Relaxed structures from a DFT study of these cases:
- HfCl4 adsorbed on a full inhibitor layer of diethyl sulfide (bound by Et2S → C2H5S* + C2H5*; 2.7 per nm²) on bare W(110)
- the reaction [C2H5S]* + HfCl4 → Cl* + [C2H5S]HfCl3* at a full inhibitor layer of diethyl sulfide (bound by Et2S → C2H5S* + C2H5*; 2.7 per nm²) on bare W(110)
- the reaction HfCl4 → HfCl3* + Cl* at a full inhibitor layer of diethyl sulfide (bound by Et2S → C2H5S* + C2H5*; 2.7 per nm²) on bare W(110)
- HfCl4 adsorbed on a full inhibitor layer of diethyl sulfide (bound by Et2S → C2H5S* + C2H5*; 2.7 per nm²), less one molecule per cell, on bare W(110)
- the reaction HfCl4 → HfCl3* + Cl* at a full inhibitor layer of diethyl sulfide (bound by Et2S → C2H5S* + C2H5*; 2.7 per nm²), less one molecule per cell, on bare W(110)

They can include metastable forms and reference structures, such as a clean host or a free molecule. Learned potentials proposed many of the starting structures, and made any amorphous part.

A slab (C16Cl4H40HfS4W84), relaxed in r2SCAN+rVV10 with the first 42 atoms held:
149
Lattice="12.9382 0 0 -5.9863 11.47 0 0 0 27.5" pbc="T T F"
W 3.862 0.273 6
W 11.586 0.819 6
W 6.373 1.365 6
W 1.159 1.912 6
W 8.883 2.458 6
W 3.669 3.004 6
W -1.545 3.55 6
W 6.179 4.096 6
W 0.965 4.643 6
W 8.69 5.189 6
W 3.476 5.735 6
W -1.738 6.281 6
W 5.986 6.827 6
W 0.772 7.374 6
W 8.497 7.92 6
W 3.283 8.466 6
W -1.931 9.012 6
W 5.793 9.558 6
W 0.579 10.104 6
W -4.635 10.651 6
W 3.09 11.197 6
W 0 0 8.235
W 7.724 0.546 8.235
W 2.51 1.092 8.235
W 10.235 1.639 8.235
W 5.021 2.185 8.235
W -0.193 2.731 8.235
W 7.531 3.277 8.235
W 2.317 3.823 8.235
W 10.042 4.37 8.235
W 4.828 4.916 8.235
W -0.386 5.462 8.235
W 7.338 6.008 8.235
W 2.124 6.554 8.235
W -3.09 7.101 8.235
W 4.635 7.647 8.235
W -0.579 8.193 8.235
W 7.145 8.739 8.235
W 1.931 9.285 8.235
W -3.283 9.832 8.235
W 4.441 10.378 8.235
W -0.772 10.924 8.235
W 3.652 3.011 10.45
W -4.629 10.639 10.448
W 3.871 0.273 10.476
W 11.582 0.82 10.469
W 6.366 1.355 10.475
W 1.154 1.9 10.472
W 8.878 2.461 10.472
W -1.554 3.547 10.467
W 6.187 4.086 10.46
W 0.973 4.642 10.472
W 8.694 5.185 10.483
W 3.472 5.735 10.477
W -1.74 6.283 10.469
W 5.992 6.824 10.486
W 0.762 7.373 10.461
W 8.493 7.925 10.477
W 3.275 8.454 10.497
W -1.939 9.028 10.463
W 5.804 9.563 10.473
W 0.591 10.108 10.473
W 3.094 11.187 10.461
W 7.678 0.527 12.611
W 2.455 1.113 12.627
W 4.978 2.203 12.629
W -0.168 2.728 12.636
W 4.792 4.89 12.631
W -3.01 7.093 12.639
W 4.646 7.696 12.648
W -0.535 8.196 12.578
W 6.948 11.391 12.643
W 10.281 1.647 12.662
W 7.545 3.315 12.675
W 2.271 3.781 12.687
W 10.007 4.298 12.683
W -0.391 5.413 12.666
W 7.317 5.996 12.662
W 2.072 6.512 12.729
W 7.192 8.68 12.716
W 1.914 9.319 12.715
W -3.25 9.817 12.663
W 4.422 10.316 12.653
W -0.862 10.919 12.755
S 11.343 0.22 14.436
S 6.609 1.807 14.388
C 1.526 2.538 14.431
S 3.835 6.205 14.405
C 0.995 8.096 14.42
S -2.067 5.74 14.455
H 1.861 1.457 14.595
H 0.413 2.433 14.64
C 7.055 7.452 14.645
H 7.175 6.312 14.682
H -0.1 8.035 14.663
H -2.955 9.863 14.667
H 2.323 9.923 14.66
C -1.883 10.267 14.697
H 1.327 7.095 14.775
H 6.035 7.553 15.027
H -1.39 9.387 15.134
C 1.648 9.2 15.24
H 3.769 0.857 15.397
H -3.89 7.784 15.486
C 2.076 3.306 15.647
H 3.164 3.37 15.584
H 1.667 4.319 15.674
C 8.003 7.982 15.727
H 0.903 9.853 15.698
H 11.123 3.107 15.819
H 7.901 9.067 15.834
C -1.925 11.351 15.787
H 9.082 1.968 15.924
H 9.323 4.84 16.047
H 2.326 8.799 15.997
C -2.559 5.098 16.148
H 5.477 9.957 16.071
C 6.969 2.288 16.163
H 6.997 3.379 16.156
C 5.384 11.039 16.189
H -0.931 11.468 16.228
C 3.946 6.457 16.263
H 4.205 7.508 16.403
H -5.453 11.454 16.412
H 8.203 0.568 16.545
C -1.698 3.921 16.539
H 5.955 5.699 16.488
C 8.273 1.658 16.59
H 1.815 2.802 16.586
H -0.642 4.198 16.564
H 2.934 6.282 16.631
H -2.611 11.081 16.6
H 4.415 11.279 16.63
H 4.697 4.478 16.688
H 7.781 7.532 16.706
H 6.113 1.945 16.75
H -2.454 5.946 16.828
C 12.535 0.173 16.944
C 4.955 5.519 16.885
H -0.521 1.253 17.052
H 10.958 3.557 17.531
H 8.528 1.944 17.615
Cl 0.333 6.832 17.626
H 6.629 11.205 17.942
H 4.982 5.667 17.968
Cl -2.808 8.736 18.398
Cl 0.573 10.474 18.676
Hf -0.585 8.494 18.942
Cl -0.429 7.852 21.148

A slab (C16Cl4H40HfS4W84), relaxed in r2SCAN+rVV10 with the first 42 atoms held:
149
Lattice="12.9382 0 0 -5.9863 11.47 0 0 0 27.5" pbc="T T F"
W 3.862 0.273 6
W 11.586 0.819 6
W 6.373 1.365 6
W 1.159 1.912 6
W 8.883 2.458 6
W 3.669 3.004 6
W -1.545 3.55 6
W 6.179 4.096 6
W 0.965 4.643 6
W 8.69 5.189 6
W 3.476 5.735 6
W -1.738 6.281 6
W 5.986 6.827 6
W 0.772 7.374 6
W 8.497 7.92 6
W 3.283 8.466 6
W -1.931 9.012 6
W 5.793 9.558 6
W 0.579 10.104 6
W -4.635 10.651 6
W 3.09 11.197 6
W 0 0 8.235
W 7.724 0.546 8.235
W 2.51 1.092 8.235
W 10.235 1.639 8.235
W 5.021 2.185 8.235
W -0.193 2.731 8.235
W 7.531 3.277 8.235
W 2.317 3.823 8.235
W 10.042 4.37 8.235
W 4.828 4.916 8.235
W -0.386 5.462 8.235
W 7.338 6.008 8.235
W 2.124 6.554 8.235
W -3.09 7.101 8.235
W 4.635 7.647 8.235
W -0.579 8.193 8.235
W 7.145 8.739 8.235
W 1.931 9.285 8.235
W -3.283 9.832 8.235
W 4.441 10.378 8.235
W -0.772 10.924 8.235
W -4.631 10.641 10.449
W 3.87 0.273 10.476
W 11.582 0.82 10.47
W 6.365 1.356 10.476
W 1.154 1.9 10.472
W 8.879 2.46 10.474
W 3.652 3.01 10.451
W -1.555 3.547 10.465
W 6.187 4.086 10.459
W 0.974 4.642 10.472
W 8.694 5.184 10.482
W 3.473 5.735 10.476
W -1.74 6.282 10.469
W 5.992 6.824 10.485
W 0.761 7.373 10.461
W 8.493 7.925 10.477
W 3.275 8.453 10.497
W -1.94 9.028 10.464
W 5.803 9.563 10.473
W 0.591 10.108 10.472
W 3.093 11.187 10.46
W 7.672 0.529 12.614
W 2.452 1.112 12.628
W 4.981 2.201 12.632
W -0.171 2.726 12.634
W 4.792 4.889 12.628
W -3.01 7.093 12.64
W 4.645 7.695 12.65
W -0.536 8.194 12.577
W 4.421 10.319 12.647
W 6.947 11.39 12.649
W 10.279 1.648 12.662
W 7.545 3.318 12.676
W 2.27 3.782 12.689
W 10.008 4.297 12.683
W -0.392 5.413 12.665
W 7.318 5.997 12.661
W 2.069 6.516 12.731
W 7.192 8.681 12.713
W 1.913 9.318 12.713
W -3.252 9.816 12.665
W -0.865 10.919 12.751
S 11.336 0.211 14.446
S 6.617 1.819 14.392
C 1.511 2.534 14.426
S 3.834 6.197 14.402
C 0.999 8.092 14.417
S -2.071 5.744 14.456
H 1.847 1.453 14.593
H 0.395 2.426 14.629
C 7.049 7.454 14.641
H 7.173 6.314 14.679
H -0.095 8.03 14.662
H -2.956 9.867 14.673
H 2.306 9.933 14.662
C -1.882 10.266 14.695
H 1.33 7.088 14.769
H 6.027 7.548 15.023
H -1.386 9.387 15.13
C 1.654 9.191 15.241
H 3.75 0.851 15.398
H -3.899 7.798 15.482
C 2.045 3.303 15.647
H 3.133 3.372 15.597
H 1.632 4.315 15.67
C 7.993 7.99 15.724
H 0.909 9.827 15.723
H 11.074 3.108 15.825
H 7.884 9.074 15.831
C -1.911 11.353 15.781
H 9.065 1.855 15.954
H 9.287 4.858 16.022
H 2.349 8.786 15.98
H 5.465 9.865 15.985
C -2.594 5.106 16.142
H 5.08 0.023 16.187
C 6.966 2.268 16.178
H 7.034 3.356 16.185
C 5.282 10.929 16.154
C 3.943 6.41 16.265
H 4.186 7.462 16.43
C -1.751 3.921 16.547
H 5.966 5.686 16.473
H 4.264 11.072 16.519
H 0.368 0 16.597
H 8.125 0.505 16.6
C 8.241 1.591 16.621
H 1.775 2.8 16.584
H -0.693 4.188 16.59
H 4.733 4.435 16.629
H 2.935 6.21 16.631
H -2.564 11.073 16.617
H 6.09 1.953 16.75
H 7.774 7.537 16.702
H -2.492 5.953 16.823
C 4.97 5.473 16.861
C 12.314 0.096 17.045
H 12.11 1.158 17.196
H 10.886 3.561 17.535
H 8.503 1.887 17.641
Cl 0.297 6.845 17.607
H 4.99 5.588 17.948
H 6.347 11.078 18.023
Cl -2.86 8.719 18.418
Cl 0.502 10.474 18.7
Hf -0.634 8.479 18.949
Cl -0.461 7.811 21.146

A slab (C16H40S4W84), relaxed in r2SCAN+rVV10 with the first 42 atoms held:
144
Lattice="12.9382 0 0 -5.9863 11.47 0 0 0 25" pbc="T T F"
W 3.862 0.273 6
W 11.586 0.819 6
W 6.373 1.365 6
W 1.159 1.912 6
W 8.883 2.458 6
W 3.669 3.004 6
W -1.545 3.55 6
W 6.179 4.096 6
W 0.965 4.643 6
W 8.69 5.189 6
W 3.476 5.735 6
W -1.738 6.281 6
W 5.986 6.827 6
W 0.772 7.374 6
W 8.497 7.92 6
W 3.283 8.466 6
W -1.931 9.012 6
W 5.793 9.558 6
W 0.579 10.104 6
W -4.635 10.651 6
W 3.09 11.197 6
W 0 0 8.235
W 7.724 0.546 8.235
W 2.51 1.092 8.235
W 10.235 1.639 8.235
W 5.021 2.185 8.235
W -0.193 2.731 8.235
W 7.531 3.277 8.235
W 2.317 3.823 8.235
W 10.042 4.37 8.235
W 4.828 4.916 8.235
W -0.386 5.462 8.235
W 7.338 6.008 8.235
W 2.124 6.554 8.235
W -3.09 7.101 8.235
W 4.635 7.647 8.235
W -0.579 8.193 8.235
W 7.145 8.739 8.235
W 1.931 9.285 8.235
W -3.283 9.832 8.235
W 4.441 10.378 8.235
W -0.772 10.924 8.235
W 3.865 0.27 10.479
W 11.581 0.821 10.469
W 6.367 1.361 10.476
W 1.155 1.895 10.476
W 8.875 2.465 10.472
W 3.656 3.012 10.453
W -1.555 3.549 10.464
W 6.184 4.086 10.463
W 0.979 4.637 10.461
W 8.69 5.184 10.484
W 3.475 5.737 10.48
W -1.738 6.282 10.461
W 5.992 6.826 10.486
W 0.766 7.369 10.453
W 8.493 7.93 10.478
W 3.275 8.456 10.496
W -1.947 9.023 10.463
W 5.801 9.563 10.473
W 0.59 10.105 10.473
W -4.635 10.637 10.453
W 3.094 11.19 10.46
W 7.673 0.54 12.621
W 2.46 1.117 12.634
W -0.172 2.73 12.629
W 4.796 4.892 12.638
W -2.992 7.107 12.622
W -0.52 8.193 12.571
W 4.426 10.317 12.646
W 6.955 11.386 12.649
W 10.279 1.645 12.664
W 4.991 2.208 12.651
W 7.543 3.326 12.687
W 2.269 3.788 12.679
W 9.999 4.292 12.694
W -0.389 5.423 12.652
W 7.32 6.002 12.66
W 2.074 6.516 12.726
W 4.645 7.697 12.653
W 7.202 8.685 12.71
W 1.915 9.323 12.719
W -3.221 9.829 12.727
W -0.841 10.927 12.677
S 11.3 0.249 14.431
S 6.638 1.823 14.408
C 1.489 2.563 14.422
S -2.035 5.72 14.41
S 3.826 6.209 14.412
C 0.978 8.133 14.447
H 1.814 1.491 14.596
H 0.367 2.465 14.614
C 7.078 7.462 14.647
H 2.28 9.988 14.648
H 7.209 6.325 14.689
H -0.122 8.124 14.681
C -2.074 10.298 14.698
H -0.949 10.453 14.717
H 1.289 7.128 14.799
H 6.057 7.559 15.029
H -2.125 9.261 15.056
C 1.677 9.22 15.252
H -3.868 7.817 15.471
H 3.599 0.804 15.554
C 2.001 3.343 15.645
H 3.09 3.417 15.608
H 1.583 4.352 15.656
C 8.025 8.012 15.721
H 7.916 9.097 15.811
H 0.966 9.844 15.797
H -3.717 11.141 15.847
C -2.63 11.232 15.774
H 8.343 3.732 15.947
H 2.422 8.805 15.931
H 9.067 2.138 16.058
C 6.914 2.154 16.228
C -2.095 5.368 16.236
H 5.354 10.125 16.214
C 5.026 11.166 16.188
H -1.863 4.304 16.323
C 3.958 6.508 16.266
H 3.944 11.212 16.338
H 5.882 5.54 16.415
H 4.293 7.542 16.373
H 6.093 2.81 16.52
C 8.273 2.771 16.462
H 9.809 5.54 16.54
H 1.722 2.841 16.58
H -0.096 6.081 16.608
H 2.938 6.415 16.647
H 6.793 1.186 16.721
H 7.811 7.572 16.706
H 4.516 4.505 16.834
H -1.352 7.305 16.839
H -2.21 10.995 16.762
H -0.087 0.528 16.949
C 4.907 5.52 16.905
C -1.111 6.248 16.976
H 11.463 1.62 17.057
C 11.778 0.578 17.151
H 8.45 2.922 17.532
H 5.046 5.761 17.962
H -1.128 6.029 18.047
H 11.611 0.262 18.184

A slab (C16H40S4W84), relaxed in r2SCAN+rVV10 with the first 42 atoms held:
144
Lattice="12.9382 0 0 -5.9863 11.47 0 0 0 25" pbc="T T F"
W 3.862 0.273 6
W 11.586 0.819 6
W 6.373 1.365 6
W 1.159 1.912 6
W 8.883 2.458 6
W 3.669 3.004 6
W -1.545 3.55 6
W 6.179 4.096 6
W 0.965 4.643 6
W 8.69 5.189 6
W 3.476 5.735 6
W -1.738 6.281 6
W 5.986 6.827 6
W 0.772 7.374 6
W 8.497 7.92 6
W 3.283 8.466 6
W -1.931 9.012 6
W 5.793 9.558 6
W 0.579 10.104 6
W -4.635 10.651 6
W 3.09 11.197 6
W 0 0 8.235
W 7.724 0.546 8.235
W 2.51 1.092 8.235
W 10.235 1.639 8.235
W 5.021 2.185 8.235
W -0.193 2.731 8.235
W 7.531 3.277 8.235
W 2.317 3.823 8.235
W 10.042 4.37 8.235
W 4.828 4.916 8.235
W -0.386 5.462 8.235
W 7.338 6.008 8.235
W 2.124 6.554 8.235
W -3.09 7.101 8.235
W 4.635 7.647 8.235
W -0.579 8.193 8.235
W 7.145 8.739 8.235
W 1.931 9.285 8.235
W -3.283 9.832 8.235
W 4.441 10.378 8.235
W -0.772 10.924 8.235
W -4.631 10.64 10.449
W 3.87 0.273 10.475
W 11.581 0.819 10.469
W 6.366 1.355 10.475
W 1.154 1.9 10.472
W 8.878 2.461 10.474
W 3.653 3.011 10.451
W -1.554 3.547 10.467
W 6.187 4.086 10.46
W 0.975 4.642 10.469
W 8.693 5.185 10.484
W 3.472 5.736 10.476
W -1.74 6.282 10.467
W 5.992 6.824 10.485
W 0.761 7.373 10.461
W 8.492 7.925 10.475
W 3.275 8.454 10.497
W -1.939 9.028 10.463
W 5.802 9.563 10.473
W 0.591 10.107 10.473
W 3.093 11.188 10.461
W 7.673 0.527 12.614
W 2.453 1.113 12.629
W 4.98 2.2 12.631
W -0.169 2.728 12.634
W 4.794 4.891 12.631
W -3.007 7.093 12.635
W 4.645 7.695 12.649
W -0.534 8.198 12.579
W 6.946 11.391 12.645
W 10.278 1.646 12.664
W 7.543 3.314 12.676
W 2.272 3.782 12.686
W 10.003 4.293 12.691
W -0.392 5.415 12.662
W 7.319 5.997 12.662
W 2.073 6.514 12.728
W 7.192 8.68 12.716
W 1.911 9.318 12.718
W -3.252 9.818 12.662
W 4.42 10.315 12.65
W -0.865 10.919 12.754
S 11.337 0.216 14.439
S 6.608 1.81 14.394
C 1.524 2.535 14.429
S -2.065 5.738 14.437
S 3.831 6.202 14.406
C 0.996 8.092 14.434
H 1.854 1.452 14.593
H 0.409 2.436 14.636
H 7.192 6.318 14.686
C 7.068 7.457 14.652
H -0.099 8.032 14.673
H -2.955 9.864 14.664
H 2.287 9.948 14.667
C -1.877 10.252 14.693
H 1.331 7.092 14.785
H 6.049 7.555 15.038
H -1.391 9.364 15.116
C 1.648 9.198 15.252
H 3.727 0.813 15.451
H -3.873 7.807 15.475
C 2.075 3.298 15.646
H 3.165 3.342 15.592
H 1.686 4.319 15.664
C 8.02 7.994 15.728
H 0.9 9.826 15.738
H 7.906 9.077 15.835
C -1.904 11.314 15.805
H 11.018 3.16 15.867
H 9.034 1.811 15.98
H 2.356 8.801 15.982
H 5.464 9.93 16.049
H 7.062 3.395 16.139
C 6.954 2.311 16.17
H 9.399 5.067 16.193
C -2.458 5.218 16.189
C 5.337 11.007 16.18
H -0.894 11.468 16.195
C 3.933 6.464 16.265
H 4.201 7.513 16.402
H -0.611 4.153 16.516
H 5.934 5.688 16.484
H -5.521 11.463 16.493
H 1.795 2.804 16.585
C -1.688 3.973 16.56
H 2.918 6.298 16.631
H -2.534 10.997 16.646
H 4.346 11.212 16.59
H 8.045 0.523 16.679
C 8.198 1.605 16.654
H 6.059 2.047 16.737
H 4.666 4.483 16.712
H 7.811 7.54 16.708
H -2.209 6.075 16.82
C 4.936 5.523 16.893
C 12.442 0.162 16.985
H -0.64 1.239 17.09
H 10.997 3.655 17.576
H 8.468 1.937 17.661
H 4.975 5.686 17.974
H 6.503 11.193 17.986

A slab (C16Cl4H40HfS4W84), relaxed in r2SCAN+rVV10 with the first 42 atoms held:
149
Lattice="12.9382 0 0 -5.9863 11.47 0 0 0 27.5" pbc="T T F"
W 3.862 0.273 6
W 11.586 0.819 6
W 6.373 1.365 6
W 1.159 1.912 6
W 8.883 2.458 6
W 3.669 3.004 6
W -1.545 3.55 6
W 6.179 4.096 6
W 0.965 4.643 6
W 8.69 5.189 6
W 3.476 5.735 6
W -1.738 6.281 6
W 5.986 6.827 6
W 0.772 7.374 6
W 8.497 7.92 6
W 3.283 8.466 6
W -1.931 9.012 6
W 5.793 9.558 6
W 0.579 10.104 6
W -4.635 10.651 6
W 3.09 11.197 6
W 0 0 8.235
W 7.724 0.546 8.235
W 2.51 1.092 8.235
W 10.235 1.639 8.235
W 5.021 2.185 8.235
W -0.193 2.731 8.235
W 7.531 3.277 8.235
W 2.317 3.823 8.235
W 10.042 4.37 8.235
W 4.828 4.916 8.235
W -0.386 5.462 8.235
W 7.338 6.008 8.235
W 2.124 6.554 8.235
W -3.09 7.101 8.235
W 4.635 7.647 8.235
W -0.579 8.193 8.235
W 7.145 8.739 8.235
W 1.931 9.285 8.235
W -3.283 9.832 8.235
W 4.441 10.378 8.235
W -0.772 10.924 8.235
W -4.64 10.646 10.438
W 3.87 0.254 10.479
W 11.591 0.809 10.456
W 6.369 1.356 10.482
W 1.148 1.897 10.47
W 8.882 2.46 10.451
W 3.658 3.015 10.458
W -1.547 3.555 10.467
W 6.188 4.089 10.474
W 0.985 4.629 10.459
W 8.693 5.181 10.484
W 3.471 5.734 10.479
W -1.74 6.275 10.456
W 5.986 6.811 10.502
W 0.761 7.372 10.452
W 8.487 7.922 10.45
W 3.273 8.47 10.5
W -1.94 9.022 10.465
W 5.788 9.568 10.467
W 0.581 10.116 10.497
W 3.082 11.189 10.463
W 2.439 1.084 12.607
W 10.209 1.672 12.609
W 4.972 2.158 12.632
W 7.54 3.324 12.637
W -0.379 5.393 12.642
W -3.006 7.073 12.614
W 4.644 7.745 12.619
W -0.507 8.202 12.57
W 7.222 8.723 12.626
W 7.7 0.583 12.675
W -0.208 2.707 12.665
W 2.277 3.765 12.676
W 10.033 4.308 12.737
W 4.785 4.858 12.719
W 7.367 6.088 12.735
W 2.077 6.5 12.714
W 1.934 9.306 12.711
W -3.229 9.812 12.703
W 4.443 10.373 12.711
W 6.914 11.414 12.672
W -0.838 10.926 12.777
C 1.559 2.445 14.364
S -1.915 5.851 14.424
S 3.821 6.328 14.399
C 1.022 8.072 14.38
S 6.078 1.07 14.478
H 1.845 1.335 14.489
H 0.452 2.371 14.615
Cl 6.532 4.543 14.558
C 7.237 7.447 14.617
H 7.224 8.591 14.569
H 2.35 9.916 14.611
H 1.308 7.037 14.689
H -0.067 8.088 14.656
C -2.306 9.949 14.744
S 5.563 11.306 14.765
H -1.268 10.351 14.892
H 6.242 7.222 15
H -2.145 8.89 14.976
C 1.769 9.106 15.195
Hf 10.08 1.95 15.4
H 3.265 3.074 15.52
H -3.745 7.682 15.486
C 2.177 3.101 15.601
H 2.656 0.148 15.744
H 1.849 4.136 15.686
C 8.24 7.222 15.738
H -4.229 10.121 15.716
H 2.556 8.667 15.809
H 1.101 9.71 15.806
C -3.225 10.535 15.821
H 8.409 6.16 15.918
H 6.3 9.28 15.853
H 0.316 5.298 16.111
H 4.549 0.513 16.207
C 5.73 10.135 16.196
C 5.585 0.826 16.272
C -1.704 6.02 16.294
C 3.686 6.053 16.251
H 3.658 4.972 16.357
H 4.708 9.817 16.399
H 1.87 2.585 16.518
Cl 8.798 3.649 16.526
H 2.705 6.457 16.512
H -2.202 6.954 16.548
Cl -0.953 2.679 16.648
H 5.222 2.925 16.624
H 6.203 0.013 16.652
Cl 8.912 0.301 16.713
H -2.273 5.187 16.698
C -0.256 5.994 16.725
H 0.206 6.98 16.667
H 7.888 7.668 16.679
H -2.871 10.303 16.834
H 5.754 6.176 16.878
H 4.905 7.73 16.89
C 5.735 2.083 17.094
C 4.798 6.661 17.072
H 6.778 2.351 17.235
H -5.622 11.238 17.183
C 6.353 10.783 17.416
H 11.693 0.084 17.831
H -0.196 5.644 17.759
H 5.281 1.917 18.075
H 4.561 6.522 18.131
H 6.514 10.021 18.184

A slab (C16Cl4H40HfS4W84), relaxed in r2SCAN+rVV10 with the first 42 atoms held:
149
Lattice="12.9382 0 0 -5.9863 11.47 0 0 0 27.5" pbc="T T F"
W 3.862 0.273 6
W 11.586 0.819 6
W 6.373 1.365 6
W 1.159 1.912 6
W 8.883 2.458 6
W 3.669 3.004 6
W -1.545 3.55 6
W 6.179 4.096 6
W 0.965 4.643 6
W 8.69 5.189 6
W 3.476 5.735 6
W -1.738 6.281 6
W 5.986 6.827 6
W 0.772 7.374 6
W 8.497 7.92 6
W 3.283 8.466 6
W -1.931 9.012 6
W 5.793 9.558 6
W 0.579 10.104 6
W -4.635 10.651 6
W 3.09 11.197 6
W 0 0 8.235
W 7.724 0.546 8.235
W 2.51 1.092 8.235
W 10.235 1.639 8.235
W 5.021 2.185 8.235
W -0.193 2.731 8.235
W 7.531 3.277 8.235
W 2.317 3.823 8.235
W 10.042 4.37 8.235
W 4.828 4.916 8.235
W -0.386 5.462 8.235
W 7.338 6.008 8.235
W 2.124 6.554 8.235
W -3.09 7.101 8.235
W 4.635 7.647 8.235
W -0.579 8.193 8.235
W 7.145 8.739 8.235
W 1.931 9.285 8.235
W -3.283 9.832 8.235
W 4.441 10.378 8.235
W -0.772 10.924 8.235
W 8.879 2.455 10.444
W 0.762 7.375 10.446
W -4.628 10.642 10.445
W 3.871 0.265 10.478
W 11.592 0.808 10.452
W 6.371 1.354 10.486
W 1.15 1.898 10.468
W 3.661 3.018 10.461
W -1.55 3.552 10.463
W 6.186 4.089 10.475
W 0.979 4.633 10.457
W 8.693 5.18 10.481
W 3.469 5.737 10.475
W -1.744 6.275 10.461
W 5.984 6.811 10.502
W 8.485 7.915 10.459
W 3.276 8.474 10.507
W -1.943 9.026 10.461
W 5.792 9.566 10.474
W 0.59 10.117 10.491
W 3.091 11.185 10.468
W 2.44 1.106 12.607
W 10.209 1.66 12.608
W 4.97 2.155 12.644
W 7.551 3.319 12.623
W -0.394 5.398 12.638
W -3.001 7.072 12.632
W 4.641 7.745 12.624
W -0.518 8.208 12.564
W 7.219 8.714 12.631
W 7.692 0.576 12.69
W -0.222 2.702 12.662
W 2.261 3.778 12.666
W 10.025 4.295 12.728
W 4.762 4.87 12.712
W 7.354 6.074 12.739
W 2.062 6.507 12.711
W 1.929 9.305 12.711
W -3.22 9.804 12.678
W 4.466 10.376 12.744
W 6.939 11.421 12.653
W -0.858 10.919 12.795
C 1.491 2.522 14.367
S -1.954 5.782 14.424
S 3.805 6.339 14.401
C 0.979 8.042 14.357
S 6.091 1.003 14.477
H 1.862 1.462 14.549
H 0.389 2.381 14.611
Cl 6.508 4.503 14.551
C 7.183 7.372 14.617
H -0.124 8.041 14.602
H 7.109 8.504 14.583
H 2.329 9.859 14.636
H 1.258 7.006 14.683
H -2.827 9.227 14.657
C -2.202 10.172 14.716
S 5.828 11.21 14.793
H 6.186 7.122 14.981
H -1.289 9.734 15.135
C 1.692 9.077 15.195
Hf 10.157 1.627 15.427
H 3.077 3.568 15.406
H -3.786 7.507 15.524
H 3.493 0.655 15.643
C 2.019 3.34 15.551
H 1.456 4.269 15.642
H -3.937 11.134 15.564
C -2.86 11.103 15.73
C 8.16 7.126 15.759
H 1.005 9.702 15.764
H 7.43 9.758 15.781
H 2.433 8.633 15.856
H 8.246 6.057 15.959
C 6.482 10.13 16.162
C 6.004 0.835 16.342
C -1.818 5.756 16.282
C 3.7 6.083 16.264
H 5.787 9.298 16.258
H 4.095 5.08 16.422
H 1.909 2.785 16.49
Cl 8.662 3.172 16.507
H -1.138 4.929 16.47
H 2.628 6.078 16.471
H -0.515 11.376 16.54
H 7.044 0.726 16.642
H 4.341 2.199 16.644
H -2.802 5.473 16.646
H -0.279 7.248 16.614
H -1.919 7.913 16.561
Cl -0.98 2.522 16.73
H 7.822 7.61 16.687
H 5.946 2.933 16.818
H -2.695 10.773 16.764
Cl 3.299 11.295 16.794
H 5.516 7.038 16.946
C -1.321 7.056 16.874
H 4.125 8.131 16.857
C 5.358 2.034 16.997
C 4.438 7.111 17.086
H 0.478 0.18 17.38
C 6.71 10.838 17.48
H 5.793 11.246 17.898
H -1.381 6.988 17.963
H 5.32 1.867 18.077
H 4.226 6.93 18.143
H 7.116 10.109 18.188
